Relaxed surfaces of Ru4KSb12 (Im-3)

Miller indices refer to the conventional cell with roughly a = 9.3 Å. A slab's termination, or an adsorbate's site, needn't be the most stable one. Unless it was free, the lattice is the bulk crystal's, which may come from another functional.

A (100) slab (3 K, 12 Ru and 36 Sb atoms), relaxed in r2SCAN with the first 17 atoms held:
51
Lattice="9.3654 0 0 0 9.3654 0 0 0 28.1372" pbc="T T F"
Sb 3.212 0 12.476
Sb 6.154 0 12.476
Sb 4.683 3.199 12.463
Sb 4.683 6.167 12.463
Ru 2.341 2.341 13.333
Ru 7.024 2.341 13.333
Ru 2.341 7.024 13.333
Ru 7.024 7.024 13.333
Sb 0 1.484 14.204
Sb 1.471 4.683 14.19
Sb 7.894 4.683 14.19
Sb 0 7.881 14.204
Sb 3.199 1.471 15.674
Sb 6.167 1.471 15.674
K 4.683 4.683 15.674
Sb 3.199 7.894 15.674
Sb 6.167 7.894 15.674
Sb 1.49 4.683 7.954
Sb 7.876 4.683 7.954
Sb 0 1.429 8.059
Sb 0 7.936 8.059
Ru 2.291 2.377 8.705
Ru 7.074 2.377 8.705
Ru 2.291 6.989 8.705
Ru 7.074 6.989 8.705
Sb 3.203 0 9.514
Sb 6.162 0 9.514
Sb 4.683 3.204 9.504
Sb 4.683 6.161 9.504
Sb 1.47 3.19 11.009
Sb 7.896 3.19 11.009
Sb 1.47 6.175 11.009
Sb 7.896 6.175 11.009
K 0 0 11.187
Sb 0 1.465 17.172
Sb 1.466 4.683 17.219
Sb 7.899 4.683 17.219
Sb 0 7.9 17.172
Ru 2.371 2.319 18.116
Ru 6.995 2.319 18.116
Ru 2.371 7.047 18.116
Ru 6.995 7.047 18.116
Sb 3.223 0 18.65
Sb 6.142 0 18.65
Sb 4.683 3.263 18.692
Sb 4.683 6.102 18.692
Sb 1.438 3.252 20.382
Sb 7.927 3.252 20.382
Sb 1.438 6.113 20.382
Sb 7.927 6.113 20.382
K 0 0 20.509

A (310) slab (4 K, 16 Ru and 48 Sb atoms), relaxed in r2SCAN with the first 23 atoms held:
68
Lattice="9.3654 0 0 -4.6827 14.8081 0 0 0 27.5522" pbc="T T F"
Ru 2.341 0 11.83
Ru 7.024 0 11.83
Sb 4.683 5.539 12.773
Sb -1.471 10.439 12.842
Sb 1.471 10.439 12.842
Sb 0 0.555 12.919
Sb -1.484 6.939 13.226
Sb 1.484 6.939 13.226
Ru 2.341 4.442 13.311
Ru 7.024 4.442 13.311
K 4.683 11.846 13.311
Sb 3.199 1.946 13.396
Sb 6.167 1.946 13.396
Sb 4.683 8.33 13.703
Sb 0 3.346 13.849
Sb -1.471 13.254 13.78
Sb 1.471 13.254 13.78
Ru -2.341 8.885 14.792
Ru 2.341 8.885 14.792
Sb 4.683 14.424 15.735
Sb 3.212 4.515 15.803
Sb 6.154 4.515 15.803
Sb 0 9.439 15.88
Sb 0 5.847 8.113
Ru 2.302 5.969 9.007
Ru 7.063 5.969 9.007
Sb 1.418 1.573 9.892
Sb 7.948 1.573 9.892
Sb 0 11.404 9.904
Sb 4.683 6.486 10.028
K 4.683 2.89 10.148
Sb -1.47 7.923 10.446
Sb 1.47 7.923 10.446
Ru -2.307 10.424 10.409
Ru 2.307 10.424 10.409
Sb -3.26 12.796 10.472
Sb 3.26 12.796 10.472
Sb 1.482 4.381 10.844
Sb 7.884 4.381 10.844
Sb 4.683 9.325 10.886
Sb 0 14.166 10.958
K 0 5.9 16.033
Sb 3.225 1.028 16.223
Sb 6.14 1.028 16.223
Sb -3.216 10.843 16.285
Sb 3.216 10.843 16.285
Ru -2.314 13.312 16.32
Ru 2.314 13.312 16.32
Sb 0 12.278 16.621
Sb 0 2.395 16.709
Sb 3.204 7.333 16.712
Sb 6.161 7.333 16.712
Ru 2.361 2.971 17.87
Ru 7.005 2.971 17.87
Sb 0 8.276 18.619
Sb 4.683 3.64 18.69
Sb -3.244 13.336 18.738
Sb 3.244 13.336 18.738
Sb 3.25 9.921 19.025
Sb 6.116 9.921 19.025
Sb -1.437 5.047 19.086
Sb 1.437 5.047 19.086
Ru 2.373 7.438 19.166
Ru 6.993 7.438 19.166
K 0 14.778 19.376
Sb 1.416 1.34 19.7
Sb 7.95 1.34 19.7
Sb 4.683 6.434 19.684

A (110) slab (2 K, 8 Ru and 24 Sb atoms), relaxed in r2SCAN with the first 12 atoms held:
34
Lattice="8.1107 0 0 -2.7036 7.6468 0 0 0 27.7553" pbc="T T F"
Ru 4.055 0 12.131
Ru -1.352 3.823 12.131
K 2.704 3.823 12.131
Sb -0.008 1.807 13.181
Sb 3.701 7.052 13.181
Sb -0.008 5.741 13.353
Sb 3.701 1.3 14.402
Sb 5.415 3.724 14.402
Ru 1.352 1.912 15.442
Ru 4.055 5.735 15.442
Sb -1.706 6.942 15.433
Sb 1.706 4.529 15.452
Sb -1.685 5.189 7.868
Sb -0.047 7.506 7.868
Sb 7.215 0.634 8.95
Ru 1.376 1.877 8.886
Ru 4.096 5.724 8.886
Sb 3.557 3.22 8.97
Sb 0.017 3.911 9.89
Sb 1.725 6.327 9.89
Sb 5.388 1.925 10.877
Sb 1.712 0.606 11.116
Sb 5.407 5.831 11.116
Sb 5.437 0.105 16.48
Sb 7.12 2.486 16.48
Sb 0.013 5.726 17.532
Sb 2.706 1.999 17.675
Sb 4.424 4.429 17.675
Ru 4.134 0.015 18.719
Ru 6.771 3.744 18.719
K -2.569 7.552 19.022
Sb 5.388 1.925 19.655
Sb 1.018 3.296 19.725
Sb 2.639 5.589 19.725

A (301) slab (4 K, 16 Ru and 48 Sb atoms), relaxed in r2SCAN with the first 29 atoms held:
68
Lattice="9.3654 0 0 4.6827 14.8081 0 0 0 27.9611" pbc="T T F"
Sb 4.683 2.424 11.68
Sb 4.683 12.239 11.851
Sb 7.881 8.97 12.312
Sb 10.85 8.97 12.312
Sb 3.212 5.454 12.704
Sb 6.154 5.454 12.704
Sb 1.471 0.469 12.85
Sb 7.894 0.469 12.85
Ru 2.341 2.962 12.777
Ru 7.024 2.962 12.777
Sb 7.881 11.761 13.242
Sb 10.85 11.761 13.242
Sb 4.683 8.493 13.703
Sb 9.365 3.5 13.874
K 4.683 0 14.258
Ru 2.341 7.404 14.258
Ru 7.024 7.404 14.258
Sb 4.683 11.308 14.642
Sb 9.365 6.315 14.813
Sb 3.199 3.047 15.274
Sb 6.167 3.047 15.274
Ru 7.024 11.846 15.739
Ru 11.707 11.846 15.739
Sb 6.154 14.339 15.666
Sb 12.577 14.339 15.666
Sb 7.894 9.354 15.812
Sb 10.836 9.354 15.812
Sb 3.199 5.838 16.204
Sb 6.167 5.838 16.204
Sb 9.365 5.452 8.043
Ru 2.334 4.403 8.456
Ru 7.031 4.403 8.456
Sb 4.683 3.533 8.945
Sb 9.365 8.176 8.908
Sb 1.406 0.18 9.417
Sb 7.959 0.18 9.417
Sb 3.177 6.376 9.893
Sb 6.188 6.376 9.893
Ru 7.073 8.888 9.876
Ru 11.658 8.888 9.876
Sb 7.87 11.301 9.882
Sb 10.861 11.301 9.882
Sb 1.462 2.969 10.34
Sb 7.904 2.969 10.34
Sb 4.683 9.481 10.895
Sb 9.365 14.398 10.969
Ru 7.07 13.345 11.229
Ru 11.661 13.345 11.229
K 9.365 5.913 11.503
Sb 9.365 12.511 16.588
Sb 9.365 2.577 16.69
K 4.683 8.872 17.156
Ru 2.361 1.468 17.321
Ru 7.005 1.468 17.321
Sb 4.683 0.397 17.556
Sb 9.365 5.424 17.642
Sb 6.18 11.792 18.212
Sb 12.551 11.792 18.212
Sb 7.93 8.376 18.568
Sb 10.801 8.376 18.568
Sb 3.205 3.495 18.652
Sb 6.161 3.495 18.652
Ru 2.425 5.951 18.686
Ru 6.941 5.951 18.686
Sb 6.109 14.55 19.069
Sb 12.622 14.55 19.069
Sb 4.683 6.384 19.614
K 9.365 2.9 20.244
